Relaxed point defects in SmBi3O6 (Pa-3)

Each is one defect in a periodic cell, named by the atoms that it adds and removes. Nearby atoms may have rearranged, and its site needn't be the most stable one. Unless it was free, the lattice is the bulk crystal's, which may come from another functional.

O in place of one Bi atom (Bi23O49Sm8, charge -3), loosely relaxed in r2SCAN:
80
Lattice="11.2008 0 0 0 11.2008 0 0 0 11.2008" pbc="T T T"
Bi 2.642 5.249 0.174
Bi 5.651 2.852 0.308
Bi 2.698 10.854 0.253
Bi 11.041 8.414 0.38
O 7.188 4.182 1.073
O 9.453 9.725 1.097
O 4.17 9.378 1.208
O 9.807 1.574 1.447
O 1.822 6.892 1.405
O 3.623 1.222 1.452
O 6.618 7.337 1.535
O 1.3 4.12 1.559
O 4.155 4.51 1.712
O 6.7 1.476 1.922
O 9.958 7.011 1.869
O 1.372 10.046 1.881
Sm 8.377 2.831 2.738
Bi 5.228 0.197 2.845
Bi 10.752 0.156 2.78
Sm 2.705 2.876 2.82
Bi 5.886 5.69 2.789
Sm 8.356 8.411 2.804
Bi 0.321 5.722 2.872
Sm 2.775 8.421 2.853
O 1.074 1.489 3.646
O 4.374 6.975 3.792
O 9.706 4.478 3.894
O 7.043 10.182 3.915
O 4.488 1.778 4.126
O 9.228 1.25 4.244
O 7.523 6.772 4.212
O 1.232 7.354 4.246
O 6.952 3.792 4.395
O 9.772 9.341 4.39
O 1.627 4.181 4.595
O 3.931 9.739 4.553
Bi 0.085 2.824 5.311
Bi 5.461 8.43 5.318
Bi 8.403 5.261 5.468
Bi 8.349 10.92 5.503
Bi 2.772 0.298 5.711
Bi 2.749 5.999 5.701
Bi 5.701 2.767 5.947
Bi 11.039 8.417 5.97
O 7.356 1.502 6.681
O 1.467 1.931 6.747
O 9.413 7.111 6.665
O 4.137 7.558 6.795
O 3.829 4.412 6.94
O 4.283 0.987 7.049
O 1.839 9.998 6.985
O 6.625 9.563 7.085
O 10.244 3.841 7.157
O 1.41 6.766 7.256
O 6.808 4.179 7.524
O 10.022 9.798 7.539
Sm 2.733 2.912 8.426
Bi 5.273 5.46 8.39
Sm 2.713 8.409 8.436
Sm 8.373 8.435 8.431
Bi 5.852 11.072 8.434
Sm 8.466 2.777 8.458
Bi 10.904 5.458 8.466
Bi 0.306 11.157 8.5
O 1.39 4.495 9.317
O 4.412 9.71 9.279
O 2.797 0.863 9.36
O 9.595 0.885 9.407
O 7.02 6.732 9.546
O 4.56 3.919 9.707
O 9.216 4.504 9.73
O 0.988 9.521 9.753
O 7.337 9.932 9.845
O 9.75 7.512 10.039
O 1.665 1.494 10.098
O 7.065 1.989 10.086
O 3.778 7.087 10.13
Bi 5.422 8.349 10.857
Bi 8.411 0.357 11.115
Bi 8.366 5.941 11.071

O in place of one Bi atom (Bi23O49Sm8, charge +2, atomic moments summing to 0.9 μB), loosely relaxed in r2SCAN:
80
Lattice="11.2008 0 0 0 11.2008 0 0 0 11.2008" pbc="T T T"
Bi 2.589 5.317 0.073
Bi 5.685 2.806 0.179
Bi 2.743 10.693 0.245
Bi 10.981 8.434 0.395
O 7.148 4.079 1.065
O 9.227 9.806 1.117
O 4.079 9.237 1.237
O 9.773 1.399 1.259
O 1.628 6.868 1.365
O 6.995 1.068 1.525
O 1.076 4.222 1.505
O 3.618 0.94 1.574
O 4.062 4.499 1.578
O 6.492 7.288 1.6
O 1.375 9.985 1.767
O 10.012 6.966 2.002
Sm 2.698 2.775 2.584
Sm 8.433 2.816 2.627
Bi 10.751 0.069 2.774
Bi 0.319 5.649 2.808
Bi 5.75 5.647 2.795
Bi 5.238 0.042 2.872
Sm 2.727 8.38 2.9
Sm 8.273 8.353 2.884
O 9.904 4.471 3.527
O 1.059 1.474 3.592
O 4.255 6.897 3.847
O 4.622 1.796 4.016
O 7.021 10.053 4.034
O 9.23 1.182 4.12
O 0.99 7.15 4.119
O 7.16 3.674 4.344
O 1.515 4.299 4.29
O 7.354 6.755 4.313
O 9.757 9.39 4.378
O 3.976 9.765 4.394
Bi 0.128 2.85 5.206
Bi 5.463 8.411 5.33
Bi 8.445 5.277 5.472
Bi 8.37 10.915 5.479
Bi 2.794 0.385 5.811
Bi 5.78 2.807 5.807
Bi 2.73 5.981 5.768
Bi 10.986 8.367 5.985
O 1.588 2.085 6.645
O 7.27 1.51 6.684
O 9.33 7.166 6.722
O 4.036 7.57 6.771
O 3.854 4.491 6.96
O 10.228 3.817 7.114
O 1.817 10.095 7.064
O 7.057 4.424 7.189
O 6.582 9.466 7.228
O 4.155 1.048 7.326
O 1.304 6.838 7.266
O 10.063 9.763 7.554
Bi 5.46 5.548 8.294
Sm 8.511 2.778 8.38
Sm 2.918 2.983 8.409
Bi 10.909 5.431 8.442
Sm 2.714 8.397 8.447
Sm 8.363 8.43 8.495
Bi 0.238 11.06 8.517
Bi 5.831 11.084 8.462
O 1.472 4.511 9.188
O 4.328 9.808 9.428
O 9.599 0.784 9.507
O 4.97 3.857 9.511
O 7.042 6.738 9.588
O 9.146 4.461 9.71
O 0.978 9.497 9.804
O 7.188 1.844 10.101
O 3.806 7.04 10.118
O 9.764 7.433 10.08
O 7.387 10.04 10.061
O 1.938 1.635 10.317
O 2.684 2.639 10.896
Bi 5.419 8.296 10.917
Bi 8.371 5.866 11.075
Bi 8.401 0.342 11.188

O in place of one Bi atom (Bi23O49Sm8, charge +4, atomic moments summing to 0.9 μB), loosely relaxed in r2SCAN:
80
Lattice="11.2008 0 0 0 11.2008 0 0 0 11.2008" pbc="T T T"
Bi 5.67 2.807 0.15
Bi 2.565 5.31 0.062
Bi 2.766 10.678 0.125
Bi 11.008 8.41 0.413
O 7.178 4.088 1.008
O 9.22 9.757 1.083
O 3.994 9.215 1.19
O 9.815 1.376 1.271
O 1.626 6.885 1.352
O 3.641 0.841 1.488
O 7.043 1.058 1.482
O 1.073 4.239 1.47
O 4.043 4.488 1.551
O 6.389 7.305 1.609
O 1.367 10.017 1.607
O 10.043 6.999 1.99
Sm 2.684 2.718 2.458
Sm 8.431 2.798 2.608
Bi 10.756 0.073 2.755
Bi 0.334 5.649 2.811
Bi 5.69 5.636 2.8
Bi 5.243 0.003 2.863
Sm 8.253 8.328 2.887
Sm 2.719 8.367 2.916
O 1.018 1.507 3.53
O 9.914 4.473 3.531
O 4.597 1.77 3.941
O 4.161 6.826 3.905
O 6.991 10.033 4.042
O 9.235 1.136 4.099
O 0.993 7.156 4.128
O 1.551 4.296 4.262
O 7.307 6.746 4.3
O 7.196 3.619 4.373
O 3.998 9.757 4.361
O 9.654 9.294 4.483
Bi 0.148 2.877 5.177
Bi 8.424 5.241 5.447
Bi 5.464 8.418 5.362
Bi 8.375 10.864 5.451
Bi 2.806 0.415 5.819
Bi 5.736 2.81 5.825
Bi 2.721 5.959 5.778
Bi 11.013 8.371 6.049
O 1.564 2.077 6.655
O 3.992 7.58 6.786
O 7.135 1.442 6.873
O 9.454 7.075 6.86
O 10.219 3.938 7.048
O 3.866 4.47 6.951
O 1.862 10.131 7.096
O 7.032 4.374 7.183
O 6.555 9.474 7.246
O 4.172 1.137 7.313
O 1.215 6.898 7.408
O 10.137 9.735 7.655
Bi 5.458 5.553 8.311
Bi 5.916 0.038 8.403
Sm 8.51 2.782 8.377
Bi 10.855 5.52 8.422
Sm 2.881 2.972 8.456
Sm 2.728 8.424 8.46
Sm 8.367 8.445 8.527
Bi 0.273 11.165 8.522
O 1.39 4.565 9.2
O 9.627 0.849 9.515
O 4.928 3.875 9.519
O 7.071 6.755 9.631
O 9.187 4.51 9.66
O 4.106 10.041 9.722
O 1.168 9.738 9.943
O 7.154 1.818 10.031
O 9.952 7.292 9.96
O 7.441 10.079 9.984
O 3.872 7.068 10.069
O 2.041 1.378 10.339
O 2.717 2.516 10.861
Bi 5.426 8.31 10.953
Bi 8.384 5.839 11.088
Bi 8.427 0.332 11.176

O in place of one Bi atom (Bi23O49Sm8, charge -2, atomic moments summing to 0.9 μB), loosely relaxed in r2SCAN:
80
Lattice="11.2008 0 0 0 11.2008 0 0 0 11.2008" pbc="T T T"
Bi 5.626 2.852 0.222
Bi 2.594 5.198 0.176
Bi 2.762 10.729 0.244
Bi 11.025 8.368 0.371
O 7.174 4.14 1
O 9.429 9.679 1.069
O 4.144 9.293 1.168
O 9.805 1.546 1.42
O 1.829 6.857 1.413
O 1.251 4.111 1.548
O 6.562 7.319 1.504
O 3.579 1.016 1.589
O 4.106 4.447 1.641
O 1.41 10.004 1.742
O 6.672 1.458 1.876
O 9.948 6.972 1.857
Bi 10.746 0.129 2.744
Sm 8.361 2.794 2.686
Sm 2.685 2.812 2.771
Bi 5.848 5.68 2.758
Sm 8.341 8.378 2.787
Bi 5.233 0.18 2.882
Bi 0.31 5.678 2.874
Sm 2.766 8.381 2.871
O 1.077 1.423 3.663
O 9.704 4.405 3.835
O 4.33 6.91 3.768
O 7.053 10.098 3.964
O 7.482 6.713 4.142
O 9.222 1.168 4.167
O 4.493 1.77 4.153
O 1.191 7.396 4.241
O 9.785 9.337 4.341
O 6.974 3.737 4.393
O 3.926 9.728 4.546
O 1.633 4.124 4.573
Bi 0.078 2.791 5.29
Bi 5.462 8.42 5.304
Bi 8.42 5.235 5.429
Bi 8.377 10.871 5.476
Bi 2.735 5.992 5.701
Bi 2.776 0.355 5.795
Bi 5.748 2.793 5.93
Bi 11.083 8.402 5.921
O 9.429 7.142 6.597
O 7.325 1.459 6.652
O 1.437 1.923 6.781
O 4.066 7.594 6.753
O 3.823 4.469 6.942
O 1.814 10.054 7.043
O 10.184 3.835 7.092
O 6.588 9.454 7.081
O 1.367 6.79 7.242
O 4.105 1.069 7.327
O 6.898 4.234 7.397
O 10.036 9.8 7.569
Bi 5.382 5.56 8.319
Sm 8.464 2.762 8.427
Sm 2.858 2.972 8.371
Bi 10.888 5.425 8.419
Sm 2.718 8.393 8.429
Sm 8.396 8.381 8.404
Bi 5.895 11.041 8.416
Bi 0.239 11.101 8.491
O 1.371 4.425 9.181
O 4.346 9.815 9.344
O 9.588 0.887 9.405
O 7.056 6.7 9.536
O 4.766 4.015 9.614
O 9.223 4.455 9.725
O 1.028 9.548 9.79
O 7.365 9.913 9.785
O 7.015 1.916 10.01
O 3.858 7.065 10.023
O 9.768 7.457 10.008
O 1.863 1.597 10.306
O 2.794 2.545 10.695
Bi 5.447 8.319 10.829
Bi 8.394 0.331 11.099
Bi 8.383 5.881 11.066

Sm in place of one O atom (Bi24O47Sm9, charge +1), loosely relaxed in r2SCAN:
80
Lattice="11.2008 0 0 0 11.2008 0 0 0 11.2008" pbc="T T T"
Bi 2.918 10.907 0.15
Bi 5.687 2.876 0.327
Bi 11.071 8.376 0.342
Bi 2.742 5.567 0.512
O 1.565 3.375 0.924
O 7.247 4.23 1.035
Bi 10.977 4.95 0.955
O 9.586 9.759 1.07
O 4.529 9.532 1.289
O 3.818 1.248 1.398
O 10.153 1.589 1.423
O 6.691 7.352 1.468
O 1.638 10.194 1.769
O 6.86 1.569 1.929
O 4.109 4.593 1.908
O 10.1 7.103 2.081
O 2.065 6.821 2.276
Sm 8.561 2.952 2.704
Bi 10.932 0.109 2.779
Bi 5.399 0.278 2.841
Sm 2.773 2.842 2.823
Bi 5.984 5.753 2.836
Sm 8.402 8.457 2.799
Sm 3.192 8.668 2.811
Sm 0.298 6.061 3.56
O 1.187 1.451 3.726
O 4.588 7.102 3.838
O 7.144 10.191 3.953
O 9.352 1.259 4.125
O 4.439 1.766 4.142
O 9.77 4.632 4.103
O 7.578 6.838 4.204
O 7.056 3.775 4.352
O 1.533 4.267 4.453
O 9.853 9.283 4.461
O 4.047 9.748 4.669
Bi 0.094 2.814 5.295
Bi 5.618 8.441 5.385
Bi 8.431 11.006 5.466
Bi 8.356 5.302 5.58
Bi 2.813 0.315 5.689
Bi 5.704 2.838 5.812
Bi 2.859 6.071 5.858
Bi 11.017 8.405 6.049
O 7.271 1.52 6.526
O 1.461 1.86 6.734
O 9.507 7.062 6.749
O 3.694 4.486 6.938
O 4.229 7.484 6.863
O 10.049 3.897 7.047
O 1.84 9.96 7.022
O 6.739 9.62 7.108
O 4.157 1.063 7.207
O 1.531 6.682 7.426
O 6.65 4.152 7.522
O 10.092 9.686 7.463
Sm 2.862 2.77 8.364
Sm 8.318 2.754 8.353
Sm 8.352 8.419 8.436
Bi 0.403 11.042 8.393
Bi 5.894 11.13 8.393
Bi 5.243 5.44 8.469
Bi 10.824 5.356 8.464
Sm 2.769 8.396 8.541
O 1.019 3.838 9.102
O 4.438 9.805 9.278
O 9.642 0.987 9.453
O 8.97 4.55 9.509
O 6.952 6.753 9.465
O 4.486 3.886 9.738
O 1.045 9.491 9.754
O 7.416 10.014 9.832
O 1.924 1.234 9.91
O 6.987 1.903 10.062
O 9.67 7.641 10.095
O 3.726 7.288 10.464
Bi 0.211 2.405 10.686
Bi 5.571 8.427 10.883
Bi 8.255 5.935 11.017
Bi 8.395 0.313 11.103

Sm in place of one O atom (Bi24O47Sm9, charge +3), loosely relaxed in r2SCAN:
80
Lattice="11.2008 0 0 0 11.2008 0 0 0 11.2008" pbc="T T T"
Bi 5.649 2.806 0.293
Bi 2.686 5.435 0.34
Bi 2.888 10.911 0.271
O 1.671 3.484 0.958
O 7.222 4.188 0.975
O 10.089 9.568 1.002
O 4.659 9.811 1.011
O 10.024 1.946 1.413
O 3.773 1.263 1.45
O 4.093 4.638 1.74
O 6.015 7.559 1.835
O 6.761 1.492 1.895
O 1.982 6.907 1.978
O 10.028 7.106 2.009
O 2.022 9.87 1.968
Sm 3.744 8.268 2.523
Bi 10.778 0.467 2.686
Sm 8.331 2.935 2.731
Sm 8.186 8.364 2.782
Sm 0.337 8.608 2.79
Bi 5.325 0.242 2.871
Sm 2.8 2.887 2.855
Bi 5.885 5.583 2.872
Bi 0.09 5.547 3.094
O 1.125 1.533 3.656
O 7.14 10.15 3.894
O 9.295 1.219 4.069
O 9.598 4.441 4.087
O 4.419 6.596 4.132
O 7.571 6.735 4.128
O 4.475 1.824 4.156
O 9.895 9.259 4.212
O 6.893 3.775 4.399
O 4.018 9.458 4.511
O 1.678 4.128 4.639
Bi 0.113 2.795 5.358
Bi 8.404 10.91 5.43
Bi 5.511 8.265 5.467
Bi 8.305 5.279 5.559
Bi 2.807 0.218 5.697
Bi 2.72 5.943 5.741
Bi 5.653 2.76 5.897
Bi 11.083 8.26 6.085
O 7.34 1.458 6.52
O 1.459 1.761 6.732
O 9.456 7.006 6.665
O 4.157 7.436 6.924
O 3.667 4.441 6.953
O 6.625 9.595 7.021
O 10.086 3.84 7.099
O 1.912 10.008 7.062
O 4.134 1 7.208
O 1.317 6.849 7.395
O 10.037 9.615 7.45
O 6.656 4.09 7.642
Sm 8.272 8.378 8.288
Bi 5.884 11.146 8.337
Sm 2.79 2.769 8.389
Sm 8.365 2.761 8.361
Bi 10.837 5.442 8.362
Bi 0.298 11.15 8.373
Bi 5.189 5.401 8.473
Sm 2.79 8.426 8.475
O 1.19 4.185 9.22
O 4.47 9.809 9.286
O 9.656 1.03 9.429
O 7.02 6.588 9.458
O 0.975 9.535 9.681
O 7.509 10.011 9.725
O 4.376 3.886 9.793
O 9.24 4.4 9.792
O 9.651 7.441 9.835
O 1.605 1.377 9.905
O 7.034 1.804 10.088
O 3.732 7.345 10.473
Bi 0.199 2.812 10.773
Bi 5.572 8.45 10.766
Bi 8.409 0.305 10.992
Bi 8.314 5.839 11.009
Bi 11.178 8.182 11.011

Sm in place of one O atom (Bi24O47Sm9, charge +5), loosely relaxed in r2SCAN:
80
Lattice="11.2008 0 0 0 11.2008 0 0 0 11.2008" pbc="T T T"
Bi 2.888 10.841 0.211
Bi 5.721 2.722 0.287
O 7.234 4.159 0.948
O 1.602 3.56 0.985
O 9.896 9.515 0.983
O 4.543 9.694 1.107
O 3.767 1.223 1.414
O 10.127 2.132 1.437
O 4.15 4.547 1.654
O 6.758 1.471 1.842
O 1.881 9.587 1.751
O 5.94 7.485 1.876
O 10.073 7.063 2.295
Bi 10.792 0.557 2.623
Sm 3.597 8.17 2.638
Sm 8.314 2.928 2.708
Bi 0.228 5.35 2.717
Sm 2.871 2.841 2.789
Bi 5.848 5.515 2.845
Sm 8.127 8.345 2.787
Bi 5.301 0.183 2.859
Sm 0.197 8.722 2.967
O 1.587 7.01 3.364
O 1.181 1.497 3.644
O 9.787 4.52 3.914
O 7.045 10.103 3.936
O 9.283 1.215 4.017
O 4.483 1.775 4.16
O 4.368 6.458 4.162
O 7.51 6.756 4.196
O 9.711 9.388 4.255
O 7.032 3.732 4.427
O 1.528 4.263 4.397
O 4.023 9.453 4.424
Bi 0.081 2.836 5.297
Bi 5.563 8.301 5.442
Bi 8.416 10.881 5.381
Bi 8.429 5.287 5.488
Bi 2.81 0.26 5.676
Bi 2.761 5.959 5.662
Bi 5.709 2.779 5.889
Bi 11.162 8.337 6.248
O 7.287 1.454 6.641
O 1.492 1.855 6.642
O 9.545 6.974 6.77
O 3.72 4.427 6.871
O 4.173 7.438 6.906
O 1.821 9.982 6.974
O 10.179 3.808 7.099
O 6.601 9.491 7.063
O 4.111 0.996 7.245
O 6.742 4.213 7.517
O 1.246 7.029 7.491
O 10.069 9.627 7.511
Sm 2.805 2.773 8.283
Sm 8.385 2.776 8.328
Bi 5.235 5.513 8.331
Sm 8.294 8.352 8.331
Bi 5.9 11.144 8.331
Bi 0.3 0.003 8.394
Bi 10.844 5.502 8.374
Sm 2.824 8.494 8.453
O 1.369 4.326 9.348
O 9.691 1.018 9.409
O 4.409 9.911 9.448
O 7.013 6.627 9.462
O 0.975 9.583 9.72
O 7.518 9.983 9.746
O 1.619 1.432 9.842
O 4.273 4.054 9.8
O 9.223 4.422 9.774
O 9.753 7.364 9.837
O 7.037 1.754 10.002
O 3.787 7.251 10.306
Bi 0.209 2.843 10.718
Bi 5.532 8.438 10.832
Bi 8.439 0.262 10.957
Bi 8.296 5.843 10.986
Bi 2.908 5.162 11.097
Bi 11.191 8.26 11.083

Sm in place of one O atom (Bi24O47Sm9, charge -1), loosely relaxed in r2SCAN:
80
Lattice="11.2008 0 0 0 11.2008 0 0 0 11.2008" pbc="T T T"
Bi 2.836 5.483 0.052
Bi 2.76 10.828 0.165
Bi 5.794 2.722 0.347
Bi 10.908 8.599 0.344
O 7.356 4.029 1.042
O 10.073 1.701 1.227
O 1.471 3.841 1.163
O 4.164 9.445 1.191
O 3.705 1.196 1.3
O 1.952 6.937 1.337
O 9.048 9.723 1.282
O 7.082 1.085 1.538
O 4.129 4.736 1.574
O 6.586 7.372 1.652
O 1.483 10.068 1.757
O 9.996 7.068 2.039
Sm 8.424 2.65 2.696
Sm 2.975 2.885 2.681
Bi 0.455 5.865 2.737
Bi 5.858 5.736 2.847
Sm 2.849 8.511 2.928
Bi 5.367 11.178 2.872
Sm 8.352 8.412 2.959
Bi 11.07 11.078 3.164
O 1.105 1.746 3.281
O 9.963 4.233 3.551
O 4.357 6.911 3.835
O 4.848 1.85 3.853
O 7.142 10.274 4.048
O 1.199 7.371 4.146
O 9.511 1.34 4.241
O 4.253 9.746 4.282
O 7.107 3.651 4.363
O 1.933 4.194 4.395
O 7.355 6.767 4.405
O 9.747 9.347 4.533
Bi 0.055 2.927 4.721
Bi 5.627 8.394 5.319
Bi 1.878 0.153 5.496
Bi 8.404 5.159 5.515
Bi 8.456 10.922 5.661
Bi 5.616 2.777 5.752
Bi 2.809 5.852 5.771
Bi 11.135 8.271 6.012
O 7.154 1.545 6.624
O 1.688 9.465 6.672
O 4.382 7.407 6.875
O 6.945 9.524 6.962
O 6.923 4.563 7.091
O 9.371 6.747 7.067
O 9.973 3.819 7.151
O 3.786 4.431 7.161
O 1.396 6.648 7.288
O 9.971 9.553 7.544
O 4.341 1.386 7.689
Sm 0.202 2.157 7.823
Sm 2.845 8.418 8.34
Bi 5.899 0.003 8.401
Sm 8.082 2.957 8.404
Bi 10.774 5.557 8.394
Bi 5.363 5.707 8.389
Sm 8.318 8.342 8.5
O 1.212 3.914 8.641
Sm 3.283 2.924 8.78
O 9.681 1.453 8.91
Bi 11.13 10.557 9.098
O 4.371 9.878 9.37
O 7.001 6.739 9.686
O 9.077 4.506 9.77
O 6.737 1.758 9.864
O 4.874 4.065 9.859
O 1.325 8.936 9.88
O 1.413 1.591 10.038
O 4.002 7.025 10.001
O 7.295 9.832 10.018
O 9.795 7.366 10.1
Bi 5.532 8.471 10.908
Bi 0.014 2.906 11.079
Bi 8.503 0.177 11.179
Bi 8.351 5.921 11.192

Sm in place of one O atom (Bi24O47Sm9, charge -3), loosely relaxed in r2SCAN:
80
Lattice="11.2008 0 0 0 11.2008 0 0 0 11.2008" pbc="T T T"
Bi 2.869 10.816 0.075
Bi 5.688 2.89 0.325
Bi 11.098 8.403 0.367
Bi 2.766 5.533 0.482
O 1.602 3.384 0.9
Bi 10.986 4.993 0.878
O 7.25 4.23 1.107
O 9.609 9.787 1.13
O 3.862 1.182 1.271
O 4.373 9.45 1.349
O 10.172 1.556 1.477
O 6.729 7.321 1.461
O 6.962 1.396 1.801
O 1.567 10.195 1.769
O 4.14 4.542 1.871
O 10.168 7.084 2.121
O 2.154 6.802 2.215
Sm 8.603 2.905 2.693
Bi 10.91 0.04 2.826
Bi 5.441 0.178 2.768
Sm 2.843 2.758 2.753
Sm 8.459 8.446 2.828
Bi 6.025 5.742 2.926
Sm 3.069 8.703 2.923
Sm 0.439 5.928 3.582
O 1.206 1.424 3.716
O 4.667 7.298 3.701
O 10.012 4.299 3.918
O 4.535 1.71 4.01
O 7.116 10.162 3.959
O 7.108 3.689 4.193
O 7.518 6.898 4.221
O 9.453 1.275 4.255
O 1.697 4.128 4.34
O 9.795 9.391 4.442
O 4.094 9.795 4.729
Bi 0.125 2.769 5.245
Bi 3.369 5.746 5.293
Bi 5.663 8.457 5.407
Bi 8.857 5.539 5.52
Bi 8.48 10.936 5.505
Bi 2.839 0.31 5.731
Bi 5.769 2.961 5.67
Bi 10.938 7.994 6.105
O 7.244 1.582 6.517
O 1.445 1.772 6.799
O 4.261 7.372 6.786
O 1.95 9.995 7.037
O 10.098 3.999 7.073
O 4.148 1.063 7.248
O 3.448 4.61 7.211
O 9.267 7.114 7.19
O 6.66 9.679 7.189
O 6.569 4.205 7.405
O 9.913 9.821 7.49
O 1.046 6.939 7.679
Sm 8.298 2.862 8.246
Bi 0.353 10.982 8.323
Bi 5.812 0.008 8.436
Sm 2.842 2.776 8.377
Bi 5.15 5.446 8.411
Sm 2.729 8.281 8.376
Bi 10.8 5.434 8.632
Sm 8.287 8.588 8.59
O 1.02 3.826 9.169
O 4.37 9.833 9.3
O 9.646 1.148 9.365
O 8.685 4.626 9.479
O 6.862 6.919 9.587
O 4.521 3.84 9.771
O 1.044 9.481 9.758
O 1.945 1.217 9.929
O 7 1.957 10.038
O 7.252 10.11 10.032
O 9.611 7.732 10.206
O 3.701 7.233 10.311
Bi 0.232 2.382 10.691
Bi 5.505 8.411 10.891
Bi 8.407 0.451 11.085
Bi 8.183 5.979 11.054

Sm in place of one O atom (Bi24O47Sm9, charge +2, atomic moments summing to 0.6 μB), loosely relaxed in r2SCAN:
80
Lattice="11.2008 0 0 0 11.2008 0 0 0 11.2008" pbc="T T T"
Bi 2.852 10.929 0.164
Bi 11.038 8.514 0.303
Bi 5.81 2.805 0.384
O 1.679 3.591 0.941
Bi 0.154 5.436 1
O 7.364 4.147 1.055
O 9.497 9.828 1.094
O 4.256 9.294 1.193
O 3.723 1.26 1.459
O 10.207 1.697 1.456
O 6.747 7.309 1.453
O 4.253 4.578 1.676
O 1.551 10.16 1.711
O 6.801 1.496 1.943
O 10.047 7.105 2.074
O 1.582 6.57 2.34
Bi 10.945 0.17 2.799
Sm 2.795 2.939 2.847
Sm 8.501 2.892 2.799
Bi 5.992 5.754 2.806
Sm 2.94 8.44 2.763
Sm 8.385 8.486 2.817
Bi 5.274 0.216 2.853
O 1.195 1.546 3.704
O 4.498 7.046 3.707
Sm 11.177 6.084 3.849
O 7.052 10.162 3.945
O 9.325 1.193 4.142
O 4.493 1.767 4.146
O 9.611 4.518 4.118
O 7.49 6.873 4.267
O 6.992 3.755 4.431
O 9.864 9.245 4.46
O 3.872 9.71 4.502
O 1.415 4.321 4.556
Bi 0.038 2.81 5.334
Bi 5.533 8.468 5.27
Bi 8.403 10.92 5.486
Bi 8.262 5.3 5.633
Bi 2.795 0.299 5.68
Bi 2.859 5.997 5.806
Bi 5.732 2.75 5.908
Bi 11.105 8.49 6.098
O 7.364 1.47 6.646
O 9.59 7.059 6.694
O 1.41 1.86 6.767
O 4.259 7.451 6.829
O 3.758 4.376 6.915
O 1.921 10.007 7.045
O 10.11 3.986 7.087
O 6.673 9.545 7.078
O 4.138 1.02 7.223
O 1.574 6.647 7.41
O 6.77 4.16 7.54
O 9.979 9.841 7.497
Sm 2.824 2.747 8.316
Sm 8.421 2.793 8.407
Bi 5.305 5.537 8.361
Sm 8.371 8.414 8.375
Bi 0.376 11.09 8.434
Bi 5.922 11.104 8.38
Bi 10.929 5.467 8.457
Sm 2.82 8.406 8.473
O 1.198 4.051 9.206
O 4.452 9.797 9.337
O 7.044 6.649 9.454
O 9.789 1.076 9.551
O 1.054 9.486 9.75
O 4.408 4.016 9.764
O 9.314 4.423 9.783
O 7.495 10.052 9.781
O 1.735 1.347 10.024
O 7.026 1.918 10.007
O 9.646 7.672 10.092
O 3.999 7.095 10.152
Bi 0.137 2.609 10.76
Bi 5.567 8.429 10.871
Bi 8.423 0.324 11.097
Bi 3.098 5.181 11.149
Bi 8.325 5.944 11.053

Sm in place of one O atom (Bi24O47Sm9, charge +4, atomic moments summing to 0.7 μB), loosely relaxed in r2SCAN:
80
Lattice="11.2008 0 0 0 11.2008 0 0 0 11.2008" pbc="T T T"
Bi 2.776 5.225 0.004
Bi 5.669 2.758 0.221
Bi 2.865 10.819 0.23
O 7.181 4.182 0.93
O 1.574 3.47 0.993
O 9.819 9.526 1.052
O 4.529 9.686 1.101
O 3.735 1.19 1.428
O 10.075 2.073 1.398
O 6.777 1.436 1.802
O 4.049 4.619 1.76
O 1.893 9.579 1.791
O 5.908 7.486 1.896
O 10.139 7.1 2.28
Bi 10.767 0.532 2.625
Sm 3.603 8.124 2.617
Sm 8.299 2.911 2.668
Bi 0.313 5.381 2.671
Bi 5.306 0.183 2.841
Sm 2.868 2.832 2.803
Bi 5.838 5.506 2.846
Sm 8.147 8.382 2.773
Sm 0.243 8.733 3.028
O 1.605 7.03 3.445
O 1.149 1.488 3.662
O 9.818 4.495 3.847
O 7.051 10.113 3.949
O 9.269 1.22 4.009
O 4.506 1.794 4.142
O 7.557 6.727 4.133
O 4.384 6.433 4.213
O 9.711 9.421 4.236
O 7.039 3.728 4.407
O 1.559 4.246 4.382
O 4.057 9.419 4.375
Bi 0.105 2.853 5.273
Bi 8.461 5.274 5.429
Bi 5.545 8.292 5.447
Bi 8.429 10.884 5.38
Bi 2.8 0.269 5.676
Bi 2.779 5.979 5.659
Bi 5.733 2.778 5.885
Bi 11.152 8.321 6.302
O 7.327 1.468 6.641
O 1.566 1.888 6.593
O 3.764 4.442 6.822
O 9.507 6.97 6.797
O 4.087 7.528 6.863
O 1.792 10.005 6.969
O 10.194 3.802 7.138
O 6.561 9.496 7.075
O 4.123 0.974 7.228
O 6.831 4.252 7.434
O 10.042 9.618 7.538
O 1.19 7.076 7.582
Sm 2.86 2.789 8.296
Sm 8.392 2.786 8.328
Bi 5.291 5.435 8.337
Sm 8.274 8.348 8.343
Bi 5.886 11.146 8.339
Bi 0.284 0.029 8.39
Bi 10.83 5.492 8.414
Sm 2.806 8.497 8.471
O 1.358 4.301 9.33
O 9.675 1.026 9.429
O 7.025 6.598 9.499
O 4.407 9.929 9.46
O 4.605 3.803 9.575
O 0.942 9.64 9.727
O 1.631 1.422 9.785
O 9.235 4.418 9.829
O 7.482 9.988 9.763
O 9.712 7.39 9.876
O 7.04 1.795 10.025
O 3.764 7.27 10.297
Bi 0.206 2.816 10.683
Bi 5.514 8.43 10.814
Bi 8.401 0.286 10.987
Bi 8.302 5.852 11.028
Bi 11.15 8.296 11.108
